Relaxed surfaces of Ag2CdSiTe3Se (Cm)

Miller indices refer to the conventional cell with roughly a = 8.8 Å, b = 8.9 Å, c = 7.6 Å, beta = 124.6°. A slab's termination, or an adsorbate's site, needn't be the most stable one. Unless it was free, the lattice is the bulk crystal's, which may come from another functional.

A (110) slab (12 Ag, 6 Cd, 6 Se, 6 Si and 18 Te atoms), relaxed in r2SCAN+rVV10 with the first 22 atoms held:
48
Lattice="7.5094 0 0 -2.6425 11.3131 0 0 0 31.0224" pbc="T T F"
Te 6.523 4.085 11.89
Te 1.447 9.742 11.89
Cd 3.884 3.392 12.741
Cd -1.191 9.048 12.741
Te 0.15 0.095 13.627
Te 2.584 5.752 13.627
Ag -0.054 5.164 14.26
Ag 2.38 10.82 14.26
Se 3.667 1.665 14.858
Se -1.409 7.321 14.858
Si 1.507 1.171 15.464
Si 3.94 6.827 15.464
Te 0.15 3.187 16.148
Te 2.584 8.844 16.148
Ag 5.022 2.686 16.851
Ag -0.054 8.342 16.851
Te 4.089 5.223 17.431
Te -0.987 10.88 17.431
Cd 1.451 4.53 18.282
Cd 3.884 10.187 18.282
Te 5.226 1.233 19.168
Te 0.15 6.89 19.168
Te 0.347 10.519 7.704
Te 5.142 5.026 7.908
Cd 5.588 2.636 9.032
Ag -1.755 9.695 9.063
Se 0.952 6.338 9.16
Se 6.244 0.205 9.339
Ag 2.776 4.525 9.312
Si 1.335 11.186 9.817
Si -1.076 5.813 9.957
Te 2.715 2.05 10.555
Te 4.948 7.743 10.686
Ag 0.022 1.544 11.259
Ag 2.244 7.126 11.25
Ag 5.059 6.068 19.922
Ag 2.526 0.21 20.034
Se 1.419 2.657 20.188
Se 3.654 8.342 20.237
Si 6.762 2.468 20.945
Si 1.559 7.711 21.101
Ag 2.895 4.342 21.501
Ag 4.886 10.113 21.557
Cd 4.763 0.045 21.916
Te 5.554 4.368 21.972
Te 0.079 9.592 22.07
Te 7.035 1.01 23.029
Te 1.813 6.302 23.038

A (110) slab (16 Ag, 8 Cd, 8 Se, 8 Si and 24 Te atoms), relaxed in r2SCAN+rVV10 with the first 22 atoms held:
64
Lattice="7.5094 0 0 -2.6425 11.3131 0 0 0 36.5633" pbc="T T F"
Se 3.667 1.665 14.858
Se -1.409 7.321 14.858
Si 1.507 1.171 15.464
Si 3.94 6.827 15.464
Te 0.15 3.187 16.148
Te 2.584 8.844 16.148
Ag 5.022 2.686 16.851
Ag -0.054 8.342 16.851
Te 4.089 5.223 17.431
Te -0.987 10.88 17.431
Cd 1.451 4.53 18.282
Cd 3.884 10.187 18.282
Te 5.226 1.233 19.168
Te 0.15 6.89 19.168
Ag 2.589 0.646 19.8
Ag 5.022 6.302 19.8
Se 1.234 2.803 20.399
Se 3.667 8.46 20.399
Si 6.583 2.309 21.005
Si 1.507 7.966 21.005
Te 5.226 4.325 21.689
Te 0.15 9.982 21.689
Te 0.275 10.526 7.765
Te 5.108 5.072 7.851
Cd 5.344 2.673 9.058
Se 0.946 6.299 9.07
Ag -1.894 9.813 9.092
Se 6.149 0.249 9.325
Ag 2.784 4.493 9.306
Si -1.093 5.847 9.889
Si 1.278 11.142 9.883
Te 2.705 2.043 10.631
Te 4.967 7.776 10.69
Ag 2.285 7.086 11.115
Ag -0.029 1.601 11.162
Te 6.488 4.126 11.814
Te 1.4 9.633 11.926
Cd 3.855 3.431 12.819
Cd -1.234 9.095 12.804
Te 0.153 0.195 13.567
Te 2.583 5.815 13.582
Ag -0.034 5.157 14.244
Ag 2.409 10.811 14.219
Ag 2.564 3.873 22.384
Ag 5.035 9.429 22.421
Te 6.783 0.691 22.972
Te 1.702 6.417 23.014
Cd 4.109 0.117 23.741
Cd -0.939 5.726 23.762
Te 5.166 7.964 24.711
Te 2.861 2.485 24.817
Ag 0.083 1.431 25.562
Ag 2.566 7.255 25.592
Se 1.179 9.547 25.699
Se 6.544 3.882 25.75
Si 4.403 3.683 26.571
Si -0.89 8.877 26.588
Ag 0.521 5.538 27.081
Ag 2.414 11.251 27.107
Cd 2.36 1.195 27.463
Te -2.365 10.773 27.538
Te 3.173 5.56 27.624
Te 4.638 2.151 28.609
Te -0.583 7.529 28.565

A (11-1) slab (12 Ag, 6 Cd, 6 Se, 6 Si and 18 Te atoms), relaxed in r2SCAN+rVV10 with the first 24 atoms held:
48
Lattice="7.6001 0 0 -2.6551 11.2792 0 0 0 30.8735" pbc="T T F"
Ag 3.87 3.459 11.557
Ag -1.258 9.099 11.557
Te 5.087 1.031 11.929
Te -0.041 6.671 11.929
Cd 0.112 1.789 12.691
Cd 2.585 7.428 12.691
Se 3.725 5.103 13.588
Se -1.403 10.742 13.588
Ag 6.235 5.61 14.125
Ag 1.108 11.25 14.125
Te 0.243 3.537 14.921
Te 2.715 9.177 14.921
Si 2.649 4.146 15.379
Si 5.122 9.786 15.379
Te 3.943 2.035 15.956
Te -1.185 7.674 15.956
Ag 6.454 2.418 17.048
Ag 1.327 8.058 17.048
Te 2.544 5.629 17.42
Te -2.584 11.269 17.42
Cd 2.697 0.747 18.182
Cd 5.169 6.387 18.182
Se 6.309 4.061 19.08
Se 1.182 9.701 19.08
Se 0.742 5.898 7.851
Se 6.148 0.147 8.08
Ag 2.754 6.828 8.954
Cd 5.826 2.445 9.078
Ag 0.889 0.712 9.226
Te 0.083 10.024 9.235
Te 5.034 4.978 9.415
Si -0.053 5.294 9.809
Si 2.357 10.668 9.94
Te 1.245 3.109 10.469
Te 3.819 8.669 10.529
Ag 1.18 4.71 19.691
Ag 3.681 10.334 19.653
Te 5.423 8.215 20.315
Te 2.76 2.523 20.355
Si 5.228 2.886 20.829
Si 0.22 8.889 20.989
Te 1.724 6.835 21.432
Te 6.289 0.828 21.705
Ag 1.37 0.697 21.85
Cd -0.423 5.414 22.127
Ag 4.459 6.461 22.054
Te 5.064 4.09 23.121
Te 0.132 10.058 23.097

A (10-1) slab (6 Ag, 3 Cd, 3 Se, 3 Si and 9 Te atoms), relaxed in r2SCAN+rVV10 with the first 12 atoms held:
24
Lattice="7.6221 0 0 0 8.7677 0 0 0 24.7559" pbc="T T F"
Te 1.147 0 10.238
Te 5.168 1.995 10.512
Te 5.168 6.773 10.512
Se 1.24 4.384 10.722
Si 1.224 4.384 13.019
Cd 1.261 0 13.093
Ag 5.062 2.051 13.285
Ag 5.062 6.717 13.285
Te 3.656 4.384 13.759
Te 0.056 2.389 14.034
Te 0.056 6.379 14.034
Se 3.749 0 14.244
Se 6.319 0 7.172
Si 6.362 0 9.271
Ag 2.555 2.255 10.147
Cd 6.335 4.384 10.116
Ag 2.555 6.512 10.147
Si 4.02 0 16.543
Cd 3.232 4.384 16.499
Ag 0.579 1.634 16.599
Ag 0.579 7.134 16.599
Te 6.303 0 17.591
Te 2.96 1.959 17.827
Te 2.96 6.809 17.827

A (31-2) slab (8 Ag, 4 Cd, 4 Se, 4 Si and 12 Te atoms), relaxed in r2SCAN+rVV10 with the first 12 atoms held:
32
Lattice="7.6001 0 0 -0.0703 11.6174 0 0 0 24.4273" pbc="T T F"
Te 5.087 3.1 10.328
Cd 0.112 4.128 10.641
Te 6.415 10.858 10.737
Ag 1.397 0.094 11.518
Te 0.243 6.723 11.78
Si 2.649 7.476 11.896
Se 1.252 2.503 12.531
Ag 3.763 3.204 12.764
Te 2.544 9.748 12.993
Cd 5.169 10.776 13.307
Te 3.943 5.888 13.403
Ag 6.454 6.742 14.183
Se 6.107 0.855 7.147
Te 0.185 7.225 7.437
Te 1.218 4.63 8.028
Ag 0.69 1.756 8.088
Cd 2.004 8.986 8.687
Te 2.699 0.15 8.99
Si 5.203 0.822 9.139
Ag 3.511 5.054 9.35
Ag 6.81 8.336 9.741
Se 3.884 7.574 9.97
Te 5.363 1.773 14.426
Si 0.212 2.495 14.597
Se 6.273 9.123 15.224
Cd 2.172 6.155 15.502
Ag 1.375 9.97 15.588
Te 7.466 4.702 15.834
Ag 3.773 0.43 16.23
Te 1.149 1.006 16.382
Si 4.52 9.804 16.528
Te 2.782 8.168 17.312

A (13-1) slab (8 Ag, 4 Cd, 4 Se, 4 Si and 12 Te atoms), relaxed in r2SCAN+rVV10 with the first 13 atoms held:
32
Lattice="7.6221 0 0 0.094 11.4389 0 0 0 25.6355" pbc="T T F"
Si 3.827 1.857 10.78
Te 6.26 1.174 11.064
Ag 5.156 5.651 11.426
Te 0.15 5.089 12.026
Cd 6.468 9.975 12.158
Se 1.334 8.912 12.599
Te 2.659 1.685 13.011
Ag 0.044 2.506 13.037
Si 1.318 6.79 13.479
Te 3.75 6.107 13.763
Ag 2.647 10.584 14.125
Te 5.262 10.022 14.725
Cd 3.865 3.47 14.857
Se 6.573 10.242 7.126
Te 1.449 7.449 8.225
Si 6.98 8.745 8.607
Te 2.824 0.39 9.022
Ag 0.273 11.249 9.163
Se 4.114 3.904 9.744
Cd 1.996 5.368 9.998
Ag 2.516 9.324 10.107
Te 5.225 8.205 10.295
Ag 5.61 7.376 15.225
Se 6.448 2.381 15.376
Te 0.392 6.331 15.866
Si 6.515 0.253 16.19
Ag 0.957 3.294 16.401
Te 1.361 10.876 16.513
Cd 7.141 8.813 17.106
Ag 3.29 1.029 17.587
Te 3.282 3.707 17.559
Te 5.614 11.027 18.4

A (010) slab (10 Ag, 5 Cd, 5 Se, 5 Si and 15 Te atoms), relaxed in r2SCAN+rVV10:
40
Lattice="7.5094 0 0 -2.6425 7.1494 0 0 0 36.0366" pbc="T T F"
Te 2.921 1.124 7.111
Ag 0.54 0.621 8.028
Te 1.415 4.678 8.79
Si 3.807 0.072 9.133
Se 6.006 0.847 9.423
Cd -0.826 3.432 9.862
Ag 2.019 3.488 11.182
Te 2.579 0.763 11.253
Ag 4.871 6.98 11.324
Te 4.809 4.279 11.733
Se 0.948 4.302 13.507
Te 6.472 1.021 13.647
Cd 1.201 7.04 13.633
Si -1.235 3.554 13.673
Ag 2.29 3.492 15.615
Te 4.961 4.313 15.679
Te 2.564 0.755 16.016
Ag 4.806 7.036 15.963
Se 6.063 0.737 18.018
Cd -1.222 3.452 18.018
Te 1.405 4.583 18.018
Si 1.251 7.13 18.018
Te 2.564 0.755 20.021
Ag 4.806 7.036 20.073
Ag 2.29 3.492 20.422
Te 4.961 4.313 20.358
Te 6.472 1.021 22.39
Si -1.235 3.554 22.364
Cd 1.201 7.04 22.404
Se 0.948 4.302 22.53
Te 4.809 4.279 24.303
Ag 4.871 6.98 24.713
Te 2.579 0.763 24.784
Ag 2.019 3.488 24.854
Cd -0.826 3.432 26.175
Se 6.006 0.847 26.613
Si 3.807 0.072 26.904
Te 1.415 4.678 27.247
Ag 0.54 0.621 28.009
Te 2.921 1.124 28.926

A (151) slab (14 Ag, 7 Cd, 7 Se, 7 Si and 21 Te atoms), relaxed in r2SCAN+rVV10 with the first 19 atoms held:
56
Lattice="11.5875 0 0 5.1939 12.7833 0 0 0 25.4275" pbc="T T F"
Si 4.946 1.962 10.911
Se 4.262 4.149 11.081
Ag 0.836 0.329 11.428
Te 11.653 2.979 11.721
Cd 13.46 11.963 11.715
Te 7.298 1.863 11.872
Ag 9.402 10.443 11.967
Te 3.479 0.331 12.159
Si 5.082 9.301 12.5
Se 15.985 11.487 12.67
Ag 12.559 7.667 13.017
Cd 8.402 6.518 13.304
Te 11.788 10.317 13.31
Te 7.434 9.202 13.461
Ag 4.343 4.998 13.556
Te 3.614 7.669 13.748
Si 11.611 3.856 14.088
Se 10.926 6.042 14.259
Ag 7.501 2.222 14.606
Te 6.237 11.901 7.386
Te 12.517 3.399 7.595
Ag 2.602 1.28 8.073
Se 10.345 2.108 8.151
Te 5.25 1.457 8.492
Si 10.243 7.205 8.908
Te 13.944 11.838 8.923
Ag 10.956 11.681 9.099
Si 11.136 0.13 9.185
Cd 7.24 10.104 9.201
Se 9.722 9.497 9.527
Ag 14.085 9.261 9.617
Cd 13.338 4.505 10.059
Te 5.131 8.47 10.123
Ag 9.207 3.134 10.31
Te 12.512 7.189 10.282
Ag 6.049 5.907 10.542
Te 8.728 5.826 10.593
Cd 3.271 0.734 15.009
Te 2.392 3.613 15.013
Te 6.717 5.184 15.183
Ag 16.247 11.819 15.239
Te 10.228 2.191 15.418
Si 11.666 11.368 15.638
Se 5.788 0.745 15.924
Ag 7.407 9.526 16.264
Cd 14.682 8.645 16.404
Cd 9.318 4.474 16.574
Ag 11.183 7.192 16.712
Te 13.951 11.372 16.733
Te 6.853 12.155 16.76
Ag 13.561 5.409 16.889
Si 7.1 7.078 16.882
Te 10.165 9.804 16.958
Se 5.533 8.353 17.764
Te 8.838 6.322 18.494
Te 13.268 7.434 18.484

A (151) slab (14 Ag, 7 Cd, 7 Se, 7 Si and 21 Te atoms), relaxed in r2SCAN+rVV10 with the first 19 atoms held:
56
Lattice="11.5875 0 0 5.1939 12.7833 0 0 0 25.4275" pbc="T T F"
Si 4.946 1.962 10.911
Se 4.262 4.149 11.081
Ag 0.836 0.329 11.428
Te 11.653 2.979 11.721
Cd 13.46 11.963 11.715
Te 7.298 1.863 11.872
Ag 9.402 10.443 11.967
Te 3.479 0.331 12.159
Si 5.082 9.301 12.5
Se 15.985 11.487 12.67
Ag 12.559 7.667 13.017
Cd 8.402 6.518 13.304
Te 11.788 10.317 13.31
Te 7.434 9.202 13.461
Ag 4.343 4.998 13.556
Te 3.614 7.669 13.748
Si 11.611 3.856 14.088
Se 10.926 6.042 14.259
Ag 7.501 2.222 14.606
Te 6.231 11.894 7.355
Te 12.516 3.408 7.586
Ag 2.584 1.279 8.073
Se 10.347 2.104 8.135
Te 5.235 1.425 8.501
Te 13.967 11.846 8.914
Si 10.242 7.223 8.97
Si 11.165 0.139 9.18
Cd 7.228 10.113 9.182
Ag 11.027 11.674 9.184
Se 9.714 9.507 9.519
Ag 14.079 9.276 9.631
Cd 13.343 4.486 10.053
Te 5.128 8.474 10.122
Ag 9.211 3.11 10.299
Te 12.527 7.184 10.284
Ag 6.045 5.913 10.543
Te 8.725 5.805 10.594
Cd 3.277 0.725 15.005
Te 2.393 3.61 15.01
Te 6.714 5.191 15.185
Ag 16.216 11.831 15.247
Te 10.225 2.194 15.421
Si 11.666 11.355 15.646
Se 5.793 0.734 15.924
Ag 7.419 9.536 16.263
Cd 14.682 8.617 16.421
Cd 9.301 4.463 16.589
Ag 11.182 7.163 16.718
Te 6.842 12.166 16.745
Te 13.942 11.341 16.751
Ag 13.557 5.409 16.879
Si 7.099 7.09 16.882
Te 10.159 9.774 16.945
Se 5.541 8.378 17.759
Te 8.829 6.323 18.5
Te 13.251 7.41 18.501

A (20-1) slab (12 Ag, 6 Cd, 6 Se, 6 Si and 18 Te atoms), relaxed in r2SCAN+rVV10 with the first 22 atoms held:
48
Lattice="8.7677 0 0 0 12.4167 0 0 0 27.3716" pbc="T T F"
Ag 2.051 6.145 11.524
Ag 6.717 6.145 11.524
Ag 2.333 12.354 11.524
Ag 6.434 12.354 11.524
Se 4.384 1.563 11.568
Se 0 7.771 11.568
Cd 0 2.89 13.533
Si 4.384 2.879 13.451
Si 0 9.087 13.451
Cd 4.384 9.098 13.533
Te 2.389 4.417 13.624
Te 6.379 4.417 13.624
Te 1.995 10.625 13.624
Te 6.773 10.625 13.624
Te 4.384 1.296 15.441
Te 0 7.504 15.441
Ag 2.333 6.077 15.848
Ag 6.434 6.077 15.848
Ag 2.051 12.285 15.848
Ag 6.717 12.285 15.848
Se 0 1.494 15.892
Se 4.384 7.702 15.892
Se 0.338 1.817 7.192
Se 4.046 8.026 7.192
Ag 7.426 0.146 7.859
Ag 5.726 6.355 7.859
Te 1.918 4.792 9.014
Te 2.466 11.001 9.014
Si 0.173 2.95 9.073
Si 4.211 9.158 9.073
Te 6.813 4.444 9.282
Te 6.339 10.652 9.282
Cd 4.217 3.525 9.803
Cd 0.167 9.733 9.803
Te 0.017 1.443 11.138
Te 4.367 7.652 11.138
Cd 4.407 3.471 17.206
Cd 8.745 9.679 17.206
Si 8.484 2.803 17.804
Si 4.668 9.012 17.804
Te 1.885 4.214 18.157
Te 6.717 4.618 18.16
Te 2.499 10.422 18.157
Te 6.434 10.826 18.16
Ag 1.78 0.539 18.594
Ag 2.603 6.748 18.594
Te 8.355 1.397 19.796
Te 4.797 7.606 19.796

A (130) slab (8 Ag, 4 Cd, 4 Se, 4 Si and 12 Te atoms), relaxed in r2SCAN+rVV10 with the first 12 atoms held:
32
Lattice="7.5094 0 0 -0.209 11.5856 0 0 0 24.6437" pbc="T T F"
Te 3.88 9.284 10.288
Cd 1.242 8.268 10.704
Te 2.584 1.491 10.893
Ag 7.456 0.714 11.271
Se 1.025 5.739 11.737
Si 6.374 5.015 12.033
Te -0.059 9.917 12.611
Ag 4.813 9.098 12.885
Te 6.523 2.666 12.994
Cd 3.884 1.65 13.409
Te 5.017 6.459 13.598
Ag 2.38 5.682 13.976
Te 2.058 11.323 7.328
Te 1.121 4.694 7.528
Te 0.75 7.546 7.895
Cd 6.581 3.291 8.726
Ag -0.061 10.237 8.737
Se 5.962 0.708 8.879
Ag 5.923 7.81 9.206
Si 3.771 0.004 9.256
Ag 2.214 4.047 9.946
Te 4.928 5.203 9.953
Se 3.48 10.7 14.452
Si 1.297 9.958 14.783
Te 2.679 3.345 15.362
Ag 0.066 2.262 15.649
Cd 6.89 6.184 15.609
Te 1.69 7.678 15.865
Ag 5.316 0.293 16.164
Te 0.198 11.266 16.598
Si 4.729 2.599 16.696
Se 6.316 4.123 17.197

A (021) slab (6 Ag, 3 Cd, 3 Se, 3 Si and 9 Te atoms), relaxed in r2SCAN+rVV10 with the first 12 atoms held:
24
Lattice="7.6001 0 0 -0.1122 8.6481 0 0 0 24.9747" pbc="T T F"
Te 2.673 6.471 10.459
Se 6.155 8.527 10.494
Te 6.373 4.653 10.613
Te 2.502 2.144 10.781
Ag 6.3 8.547 13.107
Si 2.608 2.294 13.299
Ag 6.193 4.221 13.338
Cd 2.543 6.536 13.292
Te 0.201 2.114 14.04
Se 3.683 4.17 14.075
Te 3.901 0.296 14.194
Te -0.083 6.435 14.362
Te 5.082 6.666 7.122
Si 5.044 6.666 9.45
Ag 1.273 4.309 9.832
Cd 5.21 2.219 10.285
Ag 1.037 8.523 10.283
Ag 3.356 4.891 16.567
Ag 3.261 7.962 16.699
Cd 0.641 2.045 16.786
Si 7.44 6.523 16.888
Te 5.152 6.435 17.905
Se 0.948 8.316 17.864
Te 1.056 4.528 18.011

A (100) slab (6 Ag, 3 Cd, 3 Se, 3 Si and 9 Te atoms), relaxed in r2SCAN+rVV10 with the first 12 atoms held:
24
Lattice="7.5094 0 0 0 8.7677 0 0 0 24.8693" pbc="T T F"
Te 4.089 0 10.52
Te 0.15 2.389 10.813
Se 3.667 4.384 10.775
Te 0.15 6.379 10.813
Cd 1.451 0 11.617
Si 1.507 4.384 11.556
Ag 5.022 2.333 11.674
Ag 5.022 6.434 11.674
Te 1.656 4.384 14.095
Se 1.234 0 14.349
Te 5.226 1.995 14.387
Te 5.226 6.773 14.387
Te 2.915 1.942 6.886
Te 2.915 6.825 6.886
Se 6.271 0 7.127
Si 4.182 0 7.993
Ag 0.558 1.53 8.24
Cd 3.291 4.384 8.16
Ag 0.558 7.238 8.24
Cd 6.472 4.384 14.618
Ag 2.622 2.009 14.911
Ag 2.622 6.759 14.911
Si 6.648 0 15.388
Te 6.826 0 17.714

A (15-1) slab (14 Ag, 7 Cd, 7 Se, 7 Si and 21 Te atoms), relaxed in r2SCAN+rVV10 with the first 21 atoms held:
56
Lattice="7.6221 0 0 2.6974 18.1467 0 0 0 26.479" pbc="T T F"
Te 7.866 14.413 11.071
Ag 5.25 15.221 11.219
Cd 1.355 4.592 11.461
Se 3.843 3.475 11.739
Ag 7.76 11.736 11.795
Si 3.827 1.245 12.294
Te 2.753 11.09 12.305
Te 6.26 0.527 12.473
Te 5.262 7.578 12.773
Ag 2.647 8.386 12.92
Cd 9.072 15.903 13.162
Se 3.937 14.786 13.44
Ag 5.156 4.901 13.497
Te 7.772 4.255 14.006
Si 3.921 12.557 13.995
Te 6.354 11.839 14.174
Te 2.659 0.743 14.475
Ag 7.666 1.551 14.622
Cd 6.468 9.068 14.864
Se 1.334 7.951 15.142
Ag 5.25 16.212 15.199
Te 2.956 10.641 7.233
Te 8.481 12.775 7.19
Se 8.881 16.489 7.819
Te 5.05 6.872 8.8
Ag 8.431 10.456 8.767
Te 8.085 3.801 8.935
Ag 2.818 8.499 8.928
Te 4.156 14.219 8.932
Si 9.298 14.526 8.855
Cd 7.076 16.958 9.484
Cd 3.953 11.549 9.776
Ag 5.685 4.344 10.073
Se 6.332 10.32 10.135
Ag 7.3 1.795 10.397
Si 6.323 8.06 10.557
Te 2.305 0.015 10.688
Te 1.154 7.438 10.791
Si 1.362 5.719 15.722
Te 7.884 15.532 15.657
Cd 4.225 2.419 16.01
Te 3.883 5.168 15.976
Te 2.632 12.05 16.11
Ag 7.553 12.892 16.508
Se 6.238 0.968 16.767
Ag 2.375 9.316 17.087
Ag 5.862 6.584 17.359
Te 5.242 9.228 17.426
Ag 7.456 2.993 17.484
Cd 4.168 13.925 17.463
Te 3.845 16.61 17.662
Si 8.851 16.84 17.758
Te 8.184 5.432 18.079
Si 6.938 10.928 18.24
Se 6.259 12.986 18.817
Te 8.883 10.164 19.412
